Relaxed structures from a DFT study of these cases:
- the reaction SiMe3(NHSiMe3) → SiMe3* + NHSiMe3* (SiMe3(NHSiMe3) = hexamethyldisilazane) on amorphous HfO2 with 6.7 OH per nm²
- the reaction OH* + SiMe3(NHSiMe3) → hmds* + H2O (SiMe3(NHSiMe3) = hexamethyldisilazane) on amorphous HfO2 with 6.7 OH per nm²
- the reaction O-H* + SiMe3(NHSiMe3) → O-SiMe3* + SiMe3(NH2) (SiMe3(NHSiMe3) = hexamethyldisilazane) on amorphous HfO2 with 6.7 OH per nm²
- hexamethyldisilazane adsorbed on amorphous HfO2 with 6.7 OH per nm²

They can include metastable forms and reference structures, such as a clean host or a free molecule. Learned potentials proposed many of the starting structures, and made any amorphous part.

A slab (C6H33Hf28NO63Si2), relaxed in r2SCAN+rVV10 with the first 49 atoms held:
133
Lattice="11.0452 0 0 -0.3012 10.8186 0 0 0 35" pbc="T T F"
H 3.936 6.808 6
O 4.146 7.474 6.655
H 0.503 1.544 7.021
H 2.618 3.776 7.006
O 1.034 0.885 7.479
O 1.971 3.436 7.627
H 6.892 8.544 7.691
O 1.544 9.102 7.87
O 9.528 8.735 8.066
Hf 3.057 7.979 8.209
H 4.377 10.627 8.22
O 2.018 6.307 8.3
O 4.565 9.685 8.312
O 6.901 8.256 8.61
Hf -0.088 9.996 8.558
O 10.165 4.413 8.75
Hf 2.333 1.742 8.914
O 4.261 1.958 8.916
Hf 1.026 4.792 8.981
H 6.879 6.044 8.958
O 9.872 0.572 9.287
O 6.962 5.309 9.578
O 7.57 2.533 9.751
Hf 8.725 8.243 9.782
O 1.72 0.124 9.932
Hf 5.617 9.168 10.042
O 1.548 3.061 10.13
Hf 8.717 4.309 10.109
O 3.958 7.954 10.117
Hf 5.618 2.347 10.356
O 9.403 6.454 10.39
O 10.53 9.066 10.431
O 5.564 0.263 10.567
Hf 8.797 1.012 10.78
O 7.66 9.826 10.836
O 0.983 5.385 10.872
O 5.046 4.194 10.951
O 6.887 7.56 10.973
O 9.74 2.813 11.216
Hf 6.206 5.764 11.69
O 1.466 8.172 11.661
Hf 0.732 10.249 11.7
Hf -0.152 6.857 11.828
Hf 0.517 3.438 11.92
O 7.726 4.499 11.956
O 4.279 2.08 12.061
O 6.846 1.814 12.203
Hf 3.387 7.977 12.179
O 5.192 9.052 12.168
O 9.967 0.162 12.254
O 0.984 1.48 12.339
O 4.171 6.112 12.33
Hf 5.153 0.299 12.636
O 10.29 5.038 12.586
O 2.8 10.18 12.552
Hf 4.022 4.003 12.765
O 9.404 8.091 12.794
Hf 7.379 8.692 12.751
O 2.086 3.873 13.168
O 6.733 6.879 13.471
O 6.688 10.457 13.495
Hf 7.476 3.126 13.608
O 5.767 4.239 13.612
O 0.454 9.905 13.726
O 0.394 6.867 13.911
Hf 10.79 1.063 13.985
O 8.857 1.718 14.235
O -0.074 3.158 14.224
O 3.026 8.112 14.239
O 4.436 0.163 14.534
Hf 10.222 5.151 14.567
Hf 10.157 8.593 14.748
O 8.283 4.69 14.818
O 7.935 8.755 14.843
Hf 2.252 10.095 14.759
H 5.785 4.868 14.936
O 3.191 5.195 15.027
Hf 7.916 0.134 15.144
O 1.571 1.225 15.07
O 6.572 1.871 15.104
Hf 1.855 3.332 15.178
O 3.889 2.858 15.31
Hf 7.423 6.688 15.389
Hf 1.937 6.806 15.363
O 9.628 10.511 15.375
O 9.467 6.833 15.62
O 0.732 5.056 15.825
O 1 8.625 15.849
O 5.87 5.313 15.851
Hf 4.931 1.341 16.095
H 9.508 2.686 16.587
O 3.121 10.686 16.711
O 6.259 10.719 16.727
Hf 4.175 4.676 16.822
O 6.694 7.606 17.006
H 6.162 9.799 17.035
H 10.985 1.92 17.223
O 2.962 6.486 17.159
O 2.36 3.565 17.259
C 9.962 2.223 17.469
H 2.526 10.73 17.465
O 5.088 2.828 17.608
H 6.109 7.101 17.592
H 9.412 1.299 17.677
H 10.843 5.07 17.715
H 1.679 4.015 17.786
H 3.161 6.954 17.973
H 0.673 7.828 18.142
H 5.767 2.913 18.283
H 7.597 4.11 18.318
O 4.889 5.543 18.506
H 10 7.855 18.509
N 10.741 4.792 18.69
C -0.053 7.714 18.949
Si 9.851 3.336 18.963
H 5.533 5.143 19.093
C 8.008 3.637 19.217
H 7.509 2.674 19.376
H 0.114 8.531 19.658
Si 0.031 6.073 19.828
H 2.509 5.725 19.881
H 7.795 4.275 20.076
H 0.555 2.187 20.266
C 10.555 2.448 20.448
H 10.007 1.523 20.644
C 1.705 5.802 20.618
H 8.806 6.379 20.786
H 1.708 4.872 21.192
C 9.784 6.103 21.186
H 1.96 6.613 21.306
H 10.52 3.049 21.359
H 9.679 5.156 21.718
H 10.059 6.858 21.927

A slab (C6H33Hf28NO63Si2), relaxed in r2SCAN+rVV10 with the first 49 atoms held:
133
Lattice="11.0452 0 0 -0.3012 10.8186 0 0 0 35" pbc="T T F"
H 3.936 6.808 6
O 4.146 7.474 6.655
H 0.503 1.544 7.021
H 2.618 3.776 7.006
O 1.034 0.885 7.479
O 1.971 3.436 7.627
H 6.892 8.544 7.691
O 1.544 9.102 7.87
O 9.528 8.735 8.066
Hf 3.057 7.979 8.209
H 4.377 10.627 8.22
O 2.018 6.307 8.3
O 4.565 9.685 8.312
O 6.901 8.256 8.61
Hf -0.088 9.996 8.558
O 10.165 4.413 8.75
Hf 2.333 1.742 8.914
O 4.261 1.958 8.916
Hf 1.026 4.792 8.981
H 6.879 6.044 8.958
O 9.872 0.572 9.287
O 6.962 5.309 9.578
O 7.57 2.533 9.751
Hf 8.725 8.243 9.782
O 1.72 0.124 9.932
Hf 5.617 9.168 10.042
O 1.548 3.061 10.13
Hf 8.717 4.309 10.109
O 3.958 7.954 10.117
Hf 5.618 2.347 10.356
O 9.403 6.454 10.39
O 10.53 9.066 10.431
O 5.564 0.263 10.567
Hf 8.797 1.012 10.78
O 7.66 9.826 10.836
O 0.983 5.385 10.872
O 5.046 4.194 10.951
O 6.887 7.56 10.973
O 9.74 2.813 11.216
Hf 6.206 5.764 11.69
O 1.466 8.172 11.661
Hf 0.732 10.249 11.7
Hf -0.152 6.857 11.828
Hf 0.517 3.438 11.92
O 7.726 4.499 11.956
O 4.279 2.08 12.061
O 6.846 1.814 12.203
Hf 3.387 7.977 12.179
O 5.192 9.052 12.168
O 9.975 0.164 12.25
O 0.994 1.485 12.342
O 4.178 6.116 12.336
Hf 5.157 0.297 12.631
O 10.293 5.042 12.599
O 2.796 10.181 12.552
Hf 7.386 8.697 12.744
Hf 4.035 3.985 12.792
O 9.409 8.097 12.792
O 2.083 3.924 13.155
O 6.749 6.889 13.472
O 6.694 10.461 13.486
Hf 7.493 3.14 13.593
O 5.795 4.272 13.604
O 0.456 9.909 13.73
O 0.389 6.875 13.924
Hf 10.795 1.065 13.985
O 8.863 1.722 14.224
O -0.069 3.156 14.216
O 3.012 8.115 14.245
O 4.457 0.121 14.531
Hf 10.227 5.156 14.585
O 8.291 4.693 14.821
Hf 10.159 8.603 14.75
O 7.946 8.773 14.837
Hf 2.256 10.091 14.762
H 5.81 4.887 14.916
O 3.207 5.232 15.042
Hf 7.916 0.145 15.133
O 1.568 1.231 15.075
O 6.579 1.885 15.083
O 3.893 2.853 15.123
Hf 1.862 3.331 15.137
Hf 7.427 6.715 15.386
Hf 1.919 6.814 15.378
O 9.629 10.526 15.385
O 9.468 6.846 15.626
O 0.746 5.038 15.829
O 5.886 5.338 15.836
O 0.993 8.636 15.864
Hf 4.907 1.392 16.033
H 9.056 2.505 16.599
O 3.123 10.737 16.704
O 6.269 10.765 16.741
Hf 4.197 4.743 16.814
O 6.636 7.685 16.949
H 6.149 9.833 17.007
O 2.411 3.556 17.216
O 2.908 6.48 17.197
H 10.569 2.838 17.427
H 2.831 0 17.456
C 9.608 2.322 17.528
O 5.087 2.902 17.508
H 6.057 7.184 17.545
H 9.828 1.254 17.61
H 1.734 4.116 17.614
H 7.518 4.791 17.752
H 3.115 6.965 18
H 5.837 2.815 18.142
H 9.101 5.342 18.31
H 7.228 1.227 18.523
O 4.907 5.644 18.479
C 8.213 4.77 18.598
H 5.652 5.259 18.947
Si 8.664 2.999 18.984
N 7.216 2.025 19.159
H 7.753 5.299 19.44
H 4.66 10.744 19.426
H 4.071 1.455 19.485
C 4.724 0.79 20.054
H 10.605 3.589 20.391
C 9.728 2.948 20.521
Si 6.277 1.68 20.596
H 10.083 1.936 20.727
H 5.207 3.913 20.745
H 4.165 0.422 20.919
H 7.212 10.477 21.321
C 5.853 3.314 21.393
H 9.197 3.302 21.407
H 6.743 3.905 21.625
C 7.206 0.592 21.8
H 8.103 1.078 22.187
H 5.316 3.158 22.332
H 6.573 0.331 22.653

A slab (C6H33Hf28NO63Si2), relaxed in r2SCAN+rVV10 with the first 49 atoms held:
133
Lattice="11.0452 0 0 -0.3012 10.8186 0 0 0 35" pbc="T T F"
H 3.936 6.808 6
O 4.146 7.474 6.655
H 0.503 1.544 7.021
H 2.618 3.776 7.006
O 1.034 0.885 7.479
O 1.971 3.436 7.627
H 6.892 8.544 7.691
O 1.544 9.102 7.87
O 9.528 8.735 8.066
Hf 3.057 7.979 8.209
H 4.377 10.627 8.22
O 2.018 6.307 8.3
O 4.565 9.685 8.312
O 6.901 8.256 8.61
Hf -0.088 9.996 8.558
O 10.165 4.413 8.75
Hf 2.333 1.742 8.914
O 4.261 1.958 8.916
Hf 1.026 4.792 8.981
H 6.879 6.044 8.958
O 9.872 0.572 9.287
O 6.962 5.309 9.578
O 7.57 2.533 9.751
Hf 8.725 8.243 9.782
O 1.72 0.124 9.932
Hf 5.617 9.168 10.042
O 1.548 3.061 10.13
Hf 8.717 4.309 10.109
O 3.958 7.954 10.117
Hf 5.618 2.347 10.356
O 9.403 6.454 10.39
O 10.53 9.066 10.431
O 5.564 0.263 10.567
Hf 8.797 1.012 10.78
O 7.66 9.826 10.836
O 0.983 5.385 10.872
O 5.046 4.194 10.951
O 6.887 7.56 10.973
O 9.74 2.813 11.216
Hf 6.206 5.764 11.69
O 1.466 8.172 11.661
Hf 0.732 10.249 11.7
Hf -0.152 6.857 11.828
Hf 0.517 3.438 11.92
O 7.726 4.499 11.956
O 4.279 2.08 12.061
O 6.846 1.814 12.203
Hf 3.387 7.977 12.179
O 5.192 9.052 12.168
O 9.965 0.159 12.257
O 0.981 1.477 12.339
O 4.172 6.113 12.331
Hf 5.151 0.3 12.636
O 10.293 5.037 12.589
O 2.8 10.179 12.552
Hf 7.382 8.698 12.747
Hf 4.022 4.006 12.765
O 9.406 8.088 12.791
O 2.088 3.859 13.166
O 6.733 6.882 13.468
O 6.686 10.458 13.494
Hf 7.478 3.122 13.608
O 5.766 4.233 13.615
O 0.456 9.902 13.73
O 0.391 6.868 13.914
Hf 10.794 1.064 13.989
O 8.861 1.718 14.233
O -0.07 3.16 14.231
O 3.024 8.113 14.237
O 4.431 0.17 14.534
Hf 10.223 5.152 14.572
Hf 10.16 8.59 14.749
O 8.284 4.692 14.808
O 7.943 8.76 14.834
Hf 2.253 10.096 14.763
H 5.798 4.852 14.94
O 3.193 5.177 15.012
Hf 7.92 0.132 15.142
O 1.576 1.223 15.073
O 6.576 1.868 15.108
Hf 1.86 3.336 15.182
O 3.893 2.85 15.34
Hf 7.413 6.692 15.377
Hf 1.946 6.802 15.362
O 9.633 10.512 15.383
O 9.458 6.835 15.628
O 0.735 5.061 15.832
O 5.883 5.3 15.855
O 0.994 8.609 15.864
Hf 4.941 1.326 16.106
H 9.43 2.846 16.584
O 3.13 10.666 16.712
O 6.262 10.697 16.719
Hf 4.19 4.661 16.821
O 6.614 7.658 16.934
H 6.165 9.765 16.998
O 3.023 6.49 17.119
H 10.926 2.073 17.173
O 2.359 3.58 17.268
C 9.909 2.371 17.445
H 6.053 7.156 17.544
H 2.554 10.676 17.481
O 5.097 2.81 17.62
H 9.367 1.441 17.652
H 10.873 5.131 17.734
H 1.7 4.065 17.787
H 3.152 6.934 17.961
H 5.744 2.887 18.326
H 9.075 7.715 18.291
H 7.551 4.185 18.442
O 4.886 5.51 18.52
H 1.09 7.831 18.459
N 10.69 4.925 18.717
Si 9.84 3.435 18.979
H 5.517 5.106 19.117
C 8.009 3.72 19.322
C 9.064 7.367 19.327
H 7.52 2.759 19.517
H 8.138 6.802 19.457
C 1.034 7.442 19.48
Si 10.581 6.351 19.718
H 1.957 6.905 19.716
H 9.005 8.249 19.972
H 0.606 2.292 20.202
H 7.829 4.367 20.184
H 0.968 8.303 20.152
C 10.589 2.469 20.39
H 10.1 1.496 20.484
H 10.502 2.978 21.35
C 10.514 5.816 21.51
H 9.633 5.213 21.743
H 0.354 5.244 21.795
H 10.473 6.703 22.146

A slab (C6H33Hf28NO63Si2), relaxed in r2SCAN+rVV10 with the first 49 atoms held:
133
Lattice="11.0452 0 0 -0.3012 10.8186 0 0 0 35" pbc="T T F"
H 3.936 6.808 6
O 4.146 7.474 6.655
H 0.503 1.544 7.021
H 2.618 3.776 7.006
O 1.034 0.885 7.479
O 1.971 3.436 7.627
H 6.892 8.544 7.691
O 1.544 9.102 7.87
O 9.528 8.735 8.066
Hf 3.057 7.979 8.209
H 4.377 10.627 8.22
O 2.018 6.307 8.3
O 4.565 9.685 8.312
O 6.901 8.256 8.61
Hf -0.088 9.996 8.558
O 10.165 4.413 8.75
Hf 2.333 1.742 8.914
O 4.261 1.958 8.916
Hf 1.026 4.792 8.981
H 6.879 6.044 8.958
O 9.872 0.572 9.287
O 6.962 5.309 9.578
O 7.57 2.533 9.751
Hf 8.725 8.243 9.782
O 1.72 0.124 9.932
Hf 5.617 9.168 10.042
O 1.548 3.061 10.13
Hf 8.717 4.309 10.109
O 3.958 7.954 10.117
Hf 5.618 2.347 10.356
O 9.403 6.454 10.39
O 10.53 9.066 10.431
O 5.564 0.263 10.567
Hf 8.797 1.012 10.78
O 7.66 9.826 10.836
O 0.983 5.385 10.872
O 5.046 4.194 10.951
O 6.887 7.56 10.973
O 9.74 2.813 11.216
Hf 6.206 5.764 11.69
O 1.466 8.172 11.661
Hf 0.732 10.249 11.7
Hf -0.152 6.857 11.828
Hf 0.517 3.438 11.92
O 7.726 4.499 11.956
O 4.279 2.08 12.061
O 6.846 1.814 12.203
Hf 3.387 7.977 12.179
O 5.192 9.052 12.168
O 9.971 0.16 12.251
O 0.987 1.482 12.341
O 4.175 6.114 12.332
O 2.798 10.176 12.549
Hf 5.157 0.3 12.636
O 10.296 5.039 12.597
Hf 7.386 8.701 12.745
Hf 4.028 3.998 12.774
O 9.41 8.093 12.791
O 2.085 3.887 13.16
O 6.744 6.888 13.47
O 6.692 10.46 13.493
Hf 7.487 3.132 13.6
O 5.779 4.255 13.606
O 0.456 9.905 13.729
O 0.394 6.868 13.922
Hf 10.792 1.063 13.985
O 8.86 1.719 14.221
O -0.073 3.155 14.231
O 3.016 8.109 14.246
O 4.432 0.151 14.527
Hf 10.224 5.153 14.583
O 8.284 4.694 14.812
Hf 10.162 8.598 14.75
O 7.947 8.77 14.836
Hf 2.254 10.087 14.76
H 5.803 4.883 14.912
O 3.198 5.205 15.025
Hf 7.92 0.142 15.144
O 1.568 1.228 15.075
O 6.571 1.875 15.087
O 3.896 2.857 15.247
Hf 1.861 3.329 15.156
Hf 7.42 6.713 15.38
Hf 1.928 6.803 15.38
O 9.635 10.521 15.385
O 9.462 6.844 15.62
O 0.738 5.043 15.838
O 5.88 5.329 15.833
O 0.994 8.623 15.864
Hf 4.926 1.35 16.076
O 3.116 10.7 16.709
O 6.222 10.686 16.688
H 8.279 2.29 16.795
Hf 4.2 4.678 16.802
O 6.603 7.697 16.929
H 6.108 9.743 16.925
H 10.004 2.422 17.139
O 2.371 3.572 17.244
O 2.943 6.448 17.185
H 6.029 7.186 17.52
H 2.512 10.771 17.453
C 9.042 2.12 17.563
O 5.109 2.845 17.559
H 1.705 4.158 17.623
H 7.611 4.933 17.638
H 9.111 1.059 17.809
H 9.307 5.321 17.959
H 3.161 6.927 17.988
H 5.765 2.821 18.29
C 8.387 4.937 18.411
O 4.933 5.568 18.474
H 5.702 5.189 18.905
H 7.473 10.389 18.932
Si 8.614 3.192 19.027
H 4.913 0.216 19.066
H 8.093 5.648 19.188
N 7.069 2.675 19.688
H 10.924 3.478 19.879
C 7.583 10.637 19.989
C 4.958 0.626 20.079
H 4.247 1.454 20.137
H 8.93 0.065 20.182
H 6.638 3.438 20.207
C 9.978 3.131 20.305
Si 6.697 1.158 20.506
H 7.352 9.732 20.557
H 10.142 2.119 20.683
H 4.319 10.661 20.762
H 9.747 3.771 21.16
C 6.818 1.449 22.351
H 7.824 1.765 22.634
H 6.121 2.225 22.679
H 6.582 0.542 22.912

A slab (C6H33Hf28NO63Si2), relaxed in r2SCAN+rVV10 with the first 49 atoms held:
133
Lattice="11.0452 0 0 -0.3012 10.8186 0 0 0 35" pbc="T T F"
H 3.936 6.808 6
O 4.146 7.474 6.655
H 0.503 1.544 7.021
H 2.618 3.776 7.006
O 1.034 0.885 7.479
O 1.971 3.436 7.627
H 6.892 8.544 7.691
O 1.544 9.102 7.87
O 9.528 8.735 8.066
Hf 3.057 7.979 8.209
H 4.377 10.627 8.22
O 2.018 6.307 8.3
O 4.565 9.685 8.312
O 6.901 8.256 8.61
Hf -0.088 9.996 8.558
O 10.165 4.413 8.75
Hf 2.333 1.742 8.914
O 4.261 1.958 8.916
Hf 1.026 4.792 8.981
H 6.879 6.044 8.958
O 9.872 0.572 9.287
O 6.962 5.309 9.578
O 7.57 2.533 9.751
Hf 8.725 8.243 9.782
O 1.72 0.124 9.932
Hf 5.617 9.168 10.042
O 1.548 3.061 10.13
Hf 8.717 4.309 10.109
O 3.958 7.954 10.117
Hf 5.618 2.347 10.356
O 9.403 6.454 10.39
O 10.53 9.066 10.431
O 5.564 0.263 10.567
Hf 8.797 1.012 10.78
O 7.66 9.826 10.836
O 0.983 5.385 10.872
O 5.046 4.194 10.951
O 6.887 7.56 10.973
O 9.74 2.813 11.216
Hf 6.206 5.764 11.69
O 1.466 8.172 11.661
Hf 0.732 10.249 11.7
Hf -0.152 6.857 11.828
Hf 0.517 3.438 11.92
O 7.726 4.499 11.956
O 4.279 2.08 12.061
O 6.846 1.814 12.203
Hf 3.387 7.977 12.179
O 5.192 9.052 12.168
O 9.971 0.16 12.252
O 0.987 1.482 12.342
O 4.175 6.114 12.332
O 2.797 10.176 12.548
Hf 5.157 0.3 12.636
O 10.296 5.038 12.597
Hf 7.386 8.701 12.745
Hf 4.029 3.998 12.775
O 9.41 8.093 12.791
O 2.086 3.888 13.16
O 6.744 6.887 13.47
O 6.693 10.46 13.492
Hf 7.487 3.132 13.599
O 5.78 4.255 13.607
O 0.456 9.905 13.729
O 0.393 6.869 13.922
Hf 10.792 1.063 13.985
O 8.861 1.72 14.221
O -0.073 3.155 14.232
O 3.016 8.11 14.246
O 4.432 0.151 14.526
Hf 10.224 5.153 14.583
O 8.285 4.694 14.813
Hf 10.162 8.598 14.751
O 7.948 8.77 14.835
Hf 2.254 10.087 14.76
H 5.805 4.88 14.916
O 3.201 5.206 15.026
Hf 7.92 0.142 15.143
O 1.568 1.229 15.075
O 6.571 1.875 15.086
O 3.896 2.857 15.246
Hf 1.862 3.327 15.155
Hf 7.42 6.713 15.38
Hf 1.928 6.803 15.38
O 9.634 10.521 15.386
O 9.461 6.844 15.622
O 0.74 5.043 15.835
O 5.882 5.327 15.837
O 0.994 8.623 15.865
Hf 4.927 1.349 16.075
O 3.115 10.7 16.709
O 6.222 10.685 16.686
H 8.258 2.315 16.799
Hf 4.198 4.678 16.803
O 6.597 7.7 16.924
H 6.109 9.741 16.92
H 9.984 2.457 17.135
O 2.371 3.571 17.243
O 2.94 6.449 17.186
H 6.021 7.191 17.515
H 2.509 10.775 17.451
C 9.026 2.144 17.562
O 5.107 2.844 17.559
H 1.704 4.157 17.622
H 7.587 4.954 17.673
H 9.103 1.082 17.798
H 9.28 5.345 18.002
H 3.161 6.929 17.987
H 5.76 2.818 18.293
C 8.362 4.951 18.447
O 4.927 5.57 18.476
H 5.7 5.196 18.905
H 7.475 10.389 18.917
Si 8.599 3.198 19.039
H 4.914 0.21 19.051
H 8.063 5.648 19.235
N 7.059 2.666 19.699
H 10.914 3.477 19.88
C 7.586 10.631 19.975
C 4.955 0.608 20.069
H 4.243 1.435 20.135
H 8.932 0.065 20.168
H 6.618 3.425 20.215
C 9.971 3.127 20.31
Si 6.693 1.141 20.504
H 7.363 9.72 20.538
H 10.137 2.113 20.679
H 4.316 10.634 20.742
H 9.745 3.762 21.171
C 6.809 1.415 22.351
H 7.815 1.728 22.64
H 6.112 2.188 22.686
H 6.572 0.502 22.902

A slab (C6H33Hf28NO63Si2), relaxed in r2SCAN+rVV10 with the first 49 atoms held:
133
Lattice="11.0452 0 0 -0.3012 10.8186 0 0 0 35" pbc="T T F"
H 3.936 6.808 6
O 4.146 7.474 6.655
H 0.503 1.544 7.021
H 2.618 3.776 7.006
O 1.034 0.885 7.479
O 1.971 3.436 7.627
H 6.892 8.544 7.691
O 1.544 9.102 7.87
O 9.528 8.735 8.066
Hf 3.057 7.979 8.209
H 4.377 10.627 8.22
O 2.018 6.307 8.3
O 4.565 9.685 8.312
O 6.901 8.256 8.61
Hf -0.088 9.996 8.558
O 10.165 4.413 8.75
Hf 2.333 1.742 8.914
O 4.261 1.958 8.916
Hf 1.026 4.792 8.981
H 6.879 6.044 8.958
O 9.872 0.572 9.287
O 6.962 5.309 9.578
O 7.57 2.533 9.751
Hf 8.725 8.243 9.782
O 1.72 0.124 9.932
Hf 5.617 9.168 10.042
O 1.548 3.061 10.13
Hf 8.717 4.309 10.109
O 3.958 7.954 10.117
Hf 5.618 2.347 10.356
O 9.403 6.454 10.39
O 10.53 9.066 10.431
O 5.564 0.263 10.567
Hf 8.797 1.012 10.78
O 7.66 9.826 10.836
O 0.983 5.385 10.872
O 5.046 4.194 10.951
O 6.887 7.56 10.973
O 9.74 2.813 11.216
Hf 6.206 5.764 11.69
O 1.466 8.172 11.661
Hf 0.732 10.249 11.7
Hf -0.152 6.857 11.828
Hf 0.517 3.438 11.92
O 7.726 4.499 11.956
O 4.279 2.08 12.061
O 6.846 1.814 12.203
Hf 3.387 7.977 12.179
O 5.192 9.052 12.168
O 9.958 0.164 12.261
O 0.982 1.476 12.338
O 4.175 6.114 12.33
O 2.797 10.18 12.548
Hf 5.154 0.299 12.632
O 10.295 5.041 12.593
Hf 7.382 8.7 12.748
Hf 4.029 4.005 12.772
O 9.401 8.092 12.79
O 2.091 3.879 13.158
O 6.73 6.885 13.469
O 6.69 10.461 13.498
Hf 7.482 3.123 13.608
O 5.777 4.238 13.612
O 0.449 9.903 13.729
O 0.383 6.88 13.915
Hf 10.788 1.061 13.987
O -0.07 3.155 14.208
O 3.023 8.114 14.237
O 8.859 1.72 14.26
O 4.438 0.144 14.529
Hf 10.224 5.149 14.577
O 8.279 4.695 14.79
Hf 10.155 8.587 14.751
O 7.942 8.761 14.842
Hf 2.25 10.082 14.758
H 5.815 4.82 14.949
O 3.223 5.205 15.011
O 1.566 1.224 15.072
O 6.575 1.87 15.122
Hf 7.915 0.13 15.153
Hf 1.86 3.323 15.153
O 3.898 2.852 15.279
Hf 7.406 6.679 15.37
Hf 1.937 6.802 15.367
O 9.632 10.518 15.395
O 9.448 6.829 15.622
O 0.771 5.067 15.786
O 5.903 5.258 15.869
O 0.993 8.614 15.857
Hf 4.917 1.322 16.084
H 9.291 2.909 16.651
O 3.109 10.681 16.702
O 6.245 10.69 16.731
Hf 4.177 4.669 16.805
O 6.551 7.649 16.901
H 6.125 9.75 16.973
O 2.339 3.587 17.239
O 2.949 6.454 17.171
H 10.904 2.484 17.252
H 2.476 10.766 17.425
H 0.535 0.01 17.454
C 10.002 3.064 17.47
H 10.267 4.125 17.489
H 5.984 7.137 17.497
O 4.967 2.774 17.626
H 1.66 4.156 17.619
H 8.803 8.89 17.621
H 3.161 6.921 17.982
H 7.157 3.547 18.352
H 5.29 2.777 18.528
O 4.904 5.523 18.49
C 0.38 10.733 18.533
H 8.062 0.517 18.677
H 9.84 7.974 18.708
C 9.098 8.776 18.666
H 1.06 9.892 18.71
H 1.153 0.828 18.907
H 5.654 5.164 18.97
N 8.945 0.815 19.075
Si 9.261 2.512 19.094
H 8.207 8.439 19.202
C 7.684 3.502 19.308
Si 9.789 10.355 19.368
H 7.932 4.528 19.594
H 7.027 3.087 20.079
H 0.351 2.397 20.396
C 10.444 2.925 20.48
H 10.665 3.996 20.468
C 10.1 10.138 21.2
H -0.252 9.311 21.379
H 10.015 2.685 21.455
H 10.833 0.215 21.651
H 9.171 9.915 21.73

A slab (H14Hf28O63), relaxed in r2SCAN+rVV10 with the first 49 atoms held:
105
Lattice="11.0452 0 0 -0.3012 10.8186 0 0 0 35" pbc="T T F"
H 3.936 6.808 6
O 4.146 7.474 6.655
H 0.503 1.544 7.021
H 2.618 3.776 7.006
O 1.034 0.885 7.479
O 1.971 3.436 7.627
H 6.892 8.544 7.691
O 1.544 9.102 7.87
O 9.528 8.735 8.066
Hf 3.057 7.979 8.209
H 4.377 10.627 8.22
O 2.018 6.307 8.3
O 4.565 9.685 8.312
O 6.901 8.256 8.61
Hf -0.088 9.996 8.558
O 10.165 4.413 8.75
Hf 2.333 1.742 8.914
O 4.261 1.958 8.916
Hf 1.026 4.792 8.981
H 6.879 6.044 8.958
O 9.872 0.572 9.287
O 6.962 5.309 9.578
O 7.57 2.533 9.751
Hf 8.725 8.243 9.782
O 1.72 0.124 9.932
Hf 5.617 9.168 10.042
O 1.548 3.061 10.13
Hf 8.717 4.309 10.109
O 3.958 7.954 10.117
Hf 5.618 2.347 10.356
O 9.403 6.454 10.39
O 10.53 9.066 10.431
O 5.564 0.263 10.567
Hf 8.797 1.012 10.78
O 7.66 9.826 10.836
O 0.983 5.385 10.872
O 5.046 4.194 10.951
O 6.887 7.56 10.973
O 9.74 2.813 11.216
Hf 6.206 5.764 11.69
O 1.466 8.172 11.661
Hf 0.732 10.249 11.7
Hf -0.152 6.857 11.828
Hf 0.517 3.438 11.92
O 7.726 4.499 11.956
O 4.279 2.08 12.061
O 6.846 1.814 12.203
Hf 3.387 7.977 12.179
O 5.192 9.052 12.168
O 9.957 0.164 12.262
O 0.98 1.477 12.338
O 4.173 6.113 12.328
O 2.797 10.178 12.55
Hf 5.154 0.3 12.635
O 10.298 5.038 12.595
Hf 7.383 8.697 12.744
Hf 4.027 4.005 12.767
O 9.406 8.091 12.79
O 2.089 3.872 13.16
O 6.733 6.885 13.467
O 6.69 10.459 13.488
Hf 7.482 3.126 13.61
O 5.774 4.243 13.609
O 0.45 9.904 13.728
O 0.39 6.871 13.918
Hf 10.79 1.062 13.99
O -0.07 3.154 14.228
O 3.018 8.109 14.241
O 8.86 1.724 14.261
O 4.432 0.15 14.532
Hf 10.225 5.152 14.58
O 8.282 4.698 14.802
Hf 10.157 8.594 14.752
O 7.941 8.763 14.834
Hf 2.248 10.084 14.76
H 5.798 4.865 14.925
O 3.203 5.2 15.015
Hf 7.914 0.128 15.14
O 1.574 1.225 15.069
O 6.564 1.865 15.092
Hf 1.863 3.327 15.161
O 3.904 2.859 15.298
Hf 7.419 6.693 15.377
Hf 1.93 6.801 15.374
O 9.629 10.519 15.393
O 9.46 6.838 15.618
O 0.747 5.049 15.819
O 5.881 5.308 15.844
O 0.994 8.62 15.859
Hf 4.93 1.326 16.085
O 3.116 10.679 16.709
O 6.247 10.702 16.711
Hf 4.188 4.674 16.803
O 6.64 7.644 16.956
H 6.153 9.774 17
O 2.351 3.588 17.245
O 2.959 6.457 17.168
H 6.054 7.142 17.542
H 2.514 10.733 17.457
O 5.044 2.805 17.611
H 1.679 4.162 17.63
H 3.16 6.917 17.986
H 5.425 2.806 18.49
O 4.904 5.53 18.494
H 5.637 5.193 19.012
